Relaxed structures from a DFT study of the etch step *RuCl3 + *Cl → RuCl4(g) (the Ru is an adatom, and takes Cl from the terrace) on Ru(0001) with 1.0 Cl per nm² on its terrace

They can include metastable forms and reference structures, such as a clean host or a free molecule. Learned potentials proposed many of the starting structures, and made any amorphous part.

A slab (4 Cl and 65 Ru atoms), relaxed in r2SCAN+rVV10 with the first 32 atoms held:
69
Lattice="10.788 0 0 -5.394 9.3427 0 0 0 22.5" pbc="T T F"
Ru 0 1.557 6
Ru 2.697 1.557 6
Ru 5.394 1.557 6
Ru 8.091 1.557 6
Ru -1.348 3.893 6
Ru 1.349 3.893 6
Ru 4.046 3.893 6
Ru 6.743 3.893 6
Ru -2.697 6.229 6
Ru 0 6.229 6
Ru 2.697 6.229 6
Ru 5.394 6.229 6
Ru -4.045 8.564 6
Ru -1.348 8.564 6
Ru 1.349 8.564 6
Ru 4.046 8.564 6
Ru 1.349 0.779 8.126
Ru 4.045 0.779 8.126
Ru 6.743 0.779 8.126
Ru 9.44 0.779 8.126
Ru 0 3.114 8.126
Ru 2.697 3.114 8.126
Ru 5.394 3.114 8.126
Ru 8.091 3.114 8.126
Ru -1.348 5.45 8.126
Ru 1.349 5.45 8.126
Ru 4.046 5.45 8.126
Ru 6.743 5.45 8.126
Ru -2.697 7.786 8.126
Ru 0 7.786 8.126
Ru 2.697 7.786 8.126
Ru 5.394 7.786 8.126
Ru 2.7 1.541 10.235
Ru 8.09 1.569 10.247
Ru -2.71 6.229 10.249
Ru -0.004 6.235 10.222
Ru -1.341 8.572 10.238
Ru 0.013 1.573 10.276
Ru 5.388 1.563 10.257
Ru -1.339 3.878 10.274
Ru 1.343 3.902 10.257
Ru 4.045 3.893 10.272
Ru 6.748 3.893 10.253
Ru 2.698 6.222 10.269
Ru 5.398 6.235 10.258
Ru -4.053 8.565 10.26
Ru 1.353 8.565 10.251
Ru 4.054 8.558 10.253
Ru 1.367 0.752 12.29
Ru 4.027 0.828 12.293
Ru 6.754 0.795 12.31
Ru 9.439 0.768 12.299
Ru 5.417 3.1 12.304
Ru 8.071 3.141 12.296
Ru 6.736 5.431 12.288
Ru -1.377 5.472 12.292
Ru 1.328 5.568 12.332
Ru -2.687 7.798 12.311
Ru -0.008 7.754 12.3
Ru 2.691 7.813 12.306
Ru 5.428 7.789 12.292
Ru 2.819 3.003 12.355
Ru -0.031 3.095 12.385
Ru 4.083 5.458 12.379
Cl 8.1 0.005 14.242
Ru 1.954 4.256 14.151
Cl -1.342 7.019 14.248
Cl 0.049 3.143 14.806
Cl 3.861 5.37 14.833

A slab (4 Cl and 65 Ru atoms), relaxed in r2SCAN+rVV10 with the first 32 atoms held:
69
Lattice="10.788 0 0 -5.394 9.3427 0 0 0 22.5" pbc="T T F"
Ru 0 1.557 6
Ru 2.697 1.557 6
Ru 5.394 1.557 6
Ru 8.091 1.557 6
Ru -1.348 3.893 6
Ru 1.349 3.893 6
Ru 4.046 3.893 6
Ru 6.743 3.893 6
Ru -2.697 6.229 6
Ru 0 6.229 6
Ru 2.697 6.229 6
Ru 5.394 6.229 6
Ru -4.045 8.564 6
Ru -1.348 8.564 6
Ru 1.349 8.564 6
Ru 4.046 8.564 6
Ru 1.349 0.779 8.126
Ru 4.045 0.779 8.126
Ru 6.743 0.779 8.126
Ru 9.44 0.779 8.126
Ru 0 3.114 8.126
Ru 2.697 3.114 8.126
Ru 5.394 3.114 8.126
Ru 8.091 3.114 8.126
Ru -1.348 5.45 8.126
Ru 1.349 5.45 8.126
Ru 4.046 5.45 8.126
Ru 6.743 5.45 8.126
Ru -2.697 7.786 8.126
Ru 0 7.786 8.126
Ru 2.697 7.786 8.126
Ru 5.394 7.786 8.126
Ru 1.349 3.886 10.223
Ru -2.7 6.226 10.23
Ru -0.013 6.227 10.242
Ru 2.71 6.235 10.22
Ru -0.009 1.559 10.255
Ru 2.702 1.555 10.253
Ru 5.39 1.56 10.257
Ru 8.092 1.559 10.256
Ru -1.344 3.899 10.283
Ru 4.05 3.895 10.275
Ru 6.736 3.893 10.26
Ru 5.397 6.22 10.261
Ru -4.049 8.572 10.271
Ru -1.355 8.572 10.263
Ru 1.349 8.57 10.26
Ru 4.046 8.569 10.264
Ru 1.359 5.464 12.25
Ru 1.342 0.747 12.288
Ru 4.052 0.791 12.294
Ru 6.749 0.821 12.298
Ru 9.435 0.778 12.299
Ru -0.009 3.1 12.337
Ru 2.697 3.08 12.309
Ru 5.414 3.092 12.302
Ru 8.071 3.074 12.3
Ru 6.752 5.443 12.315
Ru 4.029 5.46 12.346
Ru -2.703 7.794 12.318
Ru 0.018 7.822 12.322
Ru 2.705 7.824 12.291
Ru 5.379 7.811 12.287
Ru -1.364 5.442 12.375
Cl -2.749 6.248 14.244
Cl 1.364 2.934 14.458
Ru 1.069 5.299 14.455
Cl 3.445 5.67 14.7
Cl 0.572 7.588 14.683

A slab (4 Cl and 65 Ru atoms), relaxed in r2SCAN+rVV10 with the first 32 atoms held:
69
Lattice="10.788 0 0 -5.394 9.3427 0 0 0 22.5" pbc="T T F"
Ru 0 1.557 6
Ru 2.697 1.557 6
Ru 5.394 1.557 6
Ru 8.091 1.557 6
Ru -1.348 3.893 6
Ru 1.349 3.893 6
Ru 4.046 3.893 6
Ru 6.743 3.893 6
Ru -2.697 6.229 6
Ru 0 6.229 6
Ru 2.697 6.229 6
Ru 5.394 6.229 6
Ru -4.045 8.564 6
Ru -1.348 8.564 6
Ru 1.349 8.564 6
Ru 4.046 8.564 6
Ru 1.349 0.779 8.126
Ru 4.045 0.779 8.126
Ru 6.743 0.779 8.126
Ru 9.44 0.779 8.126
Ru 0 3.114 8.126
Ru 2.697 3.114 8.126
Ru 5.394 3.114 8.126
Ru 8.091 3.114 8.126
Ru -1.348 5.45 8.126
Ru 1.349 5.45 8.126
Ru 4.046 5.45 8.126
Ru 6.743 5.45 8.126
Ru -2.697 7.786 8.126
Ru 0 7.786 8.126
Ru 2.697 7.786 8.126
Ru 5.394 7.786 8.126
Ru 8.088 1.561 10.25
Ru -1.345 3.885 10.247
Ru 4.037 3.885 10.247
Ru -2.712 6.236 10.246
Ru 5.404 6.235 10.247
Ru 1.346 8.557 10.23
Ru 0.002 1.556 10.259
Ru 2.691 1.555 10.26
Ru 5.392 1.562 10.25
Ru 1.345 3.887 10.274
Ru 6.739 3.894 10.255
Ru -0.01 6.235 10.255
Ru 2.703 6.234 10.256
Ru -4.049 8.556 10.262
Ru -1.353 8.564 10.256
Ru 4.043 8.563 10.257
Ru 1.344 0.742 12.3
Ru 4.007 0.783 12.285
Ru 6.738 0.761 12.309
Ru 9.472 0.783 12.285
Ru 5.392 3.115 12.292
Ru 8.086 3.114 12.291
Ru -1.391 5.445 12.31
Ru 4.083 5.444 12.31
Ru 1.344 5.518 12.334
Ru 6.74 5.46 12.287
Ru -2.715 7.788 12.294
Ru 0.008 7.797 12.319
Ru 2.679 7.799 12.32
Ru 5.404 7.788 12.294
Ru -0.064 3.055 12.37
Ru 2.753 3.056 12.373
Cl 1.339 8.578 14.247
Ru 1.337 4.216 14.285
Cl -1.052 4.182 14.4
Cl 3.72 4.182 14.4
Cl 1.333 5.008 16.41

A molecule (4 Cl and 1 Ru atoms), relaxed in r2SCAN+rVV10:
5
pbc="F F F"
Ru 0 0 0
Cl 0.267 -1.244 1.764
Cl 1.946 0.511 -0.828
Cl -1.158 -1.088 -1.486
Cl -1.055 1.821 0.55

A slab (4 Cl and 65 Ru atoms), relaxed in r2SCAN+rVV10 with the first 32 atoms held:
69
Lattice="10.788 0 0 -5.394 9.3427 0 0 0 22.5" pbc="T T F"
Ru 0 1.557 6
Ru 2.697 1.557 6
Ru 5.394 1.557 6
Ru 8.091 1.557 6
Ru -1.348 3.893 6
Ru 1.349 3.893 6
Ru 4.046 3.893 6
Ru 6.743 3.893 6
Ru -2.697 6.229 6
Ru 0 6.229 6
Ru 2.697 6.229 6
Ru 5.394 6.229 6
Ru -4.045 8.564 6
Ru -1.348 8.564 6
Ru 1.349 8.564 6
Ru 4.046 8.564 6
Ru 1.349 0.779 8.126
Ru 4.045 0.779 8.126
Ru 6.743 0.779 8.126
Ru 9.44 0.779 8.126
Ru 0 3.114 8.126
Ru 2.697 3.114 8.126
Ru 5.394 3.114 8.126
Ru 8.091 3.114 8.126
Ru -1.348 5.45 8.126
Ru 1.349 5.45 8.126
Ru 4.046 5.45 8.126
Ru 6.743 5.45 8.126
Ru -2.697 7.786 8.126
Ru 0 7.786 8.126
Ru 2.697 7.786 8.126
Ru 5.394 7.786 8.126
Ru 4.046 3.885 10.24
Ru 2.687 6.237 10.24
Ru 5.398 6.233 10.231
Ru 0 1.555 10.255
Ru 2.697 1.556 10.257
Ru 5.399 1.555 10.254
Ru 8.088 1.558 10.252
Ru -1.353 3.897 10.255
Ru 1.349 3.895 10.257
Ru 6.745 3.894 10.27
Ru -2.689 6.224 10.254
Ru -0.004 6.234 10.256
Ru -4.048 8.577 10.253
Ru -1.346 8.568 10.27
Ru 1.346 8.573 10.254
Ru 4.045 8.569 10.27
Ru 1.35 0.785 12.296
Ru 4.051 0.754 12.296
Ru 6.744 0.783 12.296
Ru 9.442 0.809 12.301
Ru -0.044 3.093 12.293
Ru 2.644 3.109 12.322
Ru 5.405 3.1 12.338
Ru 8.116 3.105 12.301
Ru 1.316 5.412 12.322
Ru -1.344 5.453 12.295
Ru 4.045 5.454 12.274
Ru 6.776 5.472 12.313
Ru -2.656 7.813 12.287
Ru -0.022 7.807 12.296
Ru 2.687 7.807 12.338
Ru 5.426 7.808 12.311
Cl 2.065 4.313 14.48
Cl 6.193 6.686 14.468
Ru 4.122 5.495 14.577
Cl 5.281 3.417 14.729
Cl 2.91 7.543 14.728

A slab (4 Cl and 65 Ru atoms), relaxed in r2SCAN+rVV10 with the first 32 atoms held:
69
Lattice="10.788 0 0 -5.394 9.3427 0 0 0 22.5" pbc="T T F"
Ru 0 1.557 6
Ru 2.697 1.557 6
Ru 5.394 1.557 6
Ru 8.091 1.557 6
Ru -1.348 3.893 6
Ru 1.349 3.893 6
Ru 4.046 3.893 6
Ru 6.743 3.893 6
Ru -2.697 6.229 6
Ru 0 6.229 6
Ru 2.697 6.229 6
Ru 5.394 6.229 6
Ru -4.045 8.564 6
Ru -1.348 8.564 6
Ru 1.349 8.564 6
Ru 4.046 8.564 6
Ru 1.349 0.779 8.126
Ru 4.045 0.779 8.126
Ru 6.743 0.779 8.126
Ru 9.44 0.779 8.126
Ru 0 3.114 8.126
Ru 2.697 3.114 8.126
Ru 5.394 3.114 8.126
Ru 8.091 3.114 8.126
Ru -1.348 5.45 8.126
Ru 1.349 5.45 8.126
Ru 4.046 5.45 8.126
Ru 6.743 5.45 8.126
Ru -2.697 7.786 8.126
Ru 0 7.786 8.126
Ru 2.697 7.786 8.126
Ru 5.394 7.786 8.126
Ru 8.095 1.555 10.249
Ru 1.347 3.868 10.229
Ru -0.035 6.249 10.206
Ru 2.718 6.243 10.229
Ru 0 1.554 10.259
Ru 2.701 1.56 10.258
Ru 5.388 1.559 10.255
Ru -1.352 3.892 10.254
Ru 4.035 3.899 10.273
Ru 6.738 3.897 10.255
Ru -2.698 6.225 10.276
Ru 5.393 6.224 10.258
Ru -4.045 8.564 10.278
Ru -1.346 8.567 10.276
Ru 1.348 8.568 10.254
Ru 4.049 8.566 10.259
Ru 1.354 5.447 12.172
Ru 1.353 0.741 12.304
Ru 4.05 0.763 12.301
Ru 6.743 0.822 12.296
Ru 9.436 0.78 12.297
Ru -0.052 3.107 12.314
Ru 5.423 3.097 12.293
Ru 8.053 3.092 12.296
Ru -1.334 5.424 12.33
Ru 6.758 5.454 12.302
Ru -2.711 7.794 12.307
Ru 0.03 7.785 12.329
Ru 2.677 7.835 12.314
Ru 5.428 7.8 12.304
Ru 2.693 3.084 12.375
Ru 4.07 5.469 12.375
Cl -0.298 4.416 14.451
Ru 2.025 5.06 14.466
Cl 1.422 7.394 14.451
Cl 2.625 2.792 14.749
Cl 4.289 5.67 14.749

A slab (4 Cl and 65 Ru atoms), relaxed in r2SCAN+rVV10 with the first 32 atoms held:
69
Lattice="10.788 0 0 -5.394 9.3427 0 0 0 22.5" pbc="T T F"
Ru 0 1.557 6
Ru 2.697 1.557 6
Ru 5.394 1.557 6
Ru 8.091 1.557 6
Ru -1.348 3.893 6
Ru 1.349 3.893 6
Ru 4.046 3.893 6
Ru 6.743 3.893 6
Ru -2.697 6.229 6
Ru 0 6.229 6
Ru 2.697 6.229 6
Ru 5.394 6.229 6
Ru -4.045 8.564 6
Ru -1.348 8.564 6
Ru 1.349 8.564 6
Ru 4.046 8.564 6
Ru 1.349 0.779 8.126
Ru 4.045 0.779 8.126
Ru 6.743 0.779 8.126
Ru 9.44 0.779 8.126
Ru 0 3.114 8.126
Ru 2.697 3.114 8.126
Ru 5.394 3.114 8.126
Ru 8.091 3.114 8.126
Ru -1.348 5.45 8.126
Ru 1.349 5.45 8.126
Ru 4.046 5.45 8.126
Ru 6.743 5.45 8.126
Ru -2.697 7.786 8.126
Ru 0 7.786 8.126
Ru 2.697 7.786 8.126
Ru 5.394 7.786 8.126
Ru 4.043 3.878 10.246
Ru 2.682 6.243 10.217
Ru 5.405 6.242 10.217
Ru -0.002 1.559 10.255
Ru 2.695 1.559 10.255
Ru 5.392 1.558 10.254
Ru 8.089 1.56 10.255
Ru -1.351 3.893 10.267
Ru 1.344 3.898 10.271
Ru 6.743 3.898 10.272
Ru -2.692 6.226 10.256
Ru -0.011 6.226 10.255
Ru -4.056 8.573 10.259
Ru -1.351 8.567 10.269
Ru 1.353 8.574 10.259
Ru 4.043 8.576 10.276
Ru 4.042 5.453 12.226
Ru 4.043 0.742 12.299
Ru 1.342 0.768 12.295
Ru 6.742 0.769 12.294
Ru 9.438 0.81 12.312
Ru -0.036 3.105 12.305
Ru 2.658 3.088 12.346
Ru 5.428 3.086 12.345
Ru 8.121 3.104 12.305
Ru -1.353 5.458 12.298
Ru 1.326 5.478 12.315
Ru 6.759 5.477 12.317
Ru -2.669 7.812 12.289
Ru -0.033 7.811 12.289
Ru 2.686 7.77 12.326
Ru 5.399 7.77 12.327
Ru 4.042 4.927 14.504
Cl 2.276 6.573 14.49
Cl 5.812 6.569 14.491
Cl 2.41 3.221 14.741
Cl 5.672 3.22 14.74
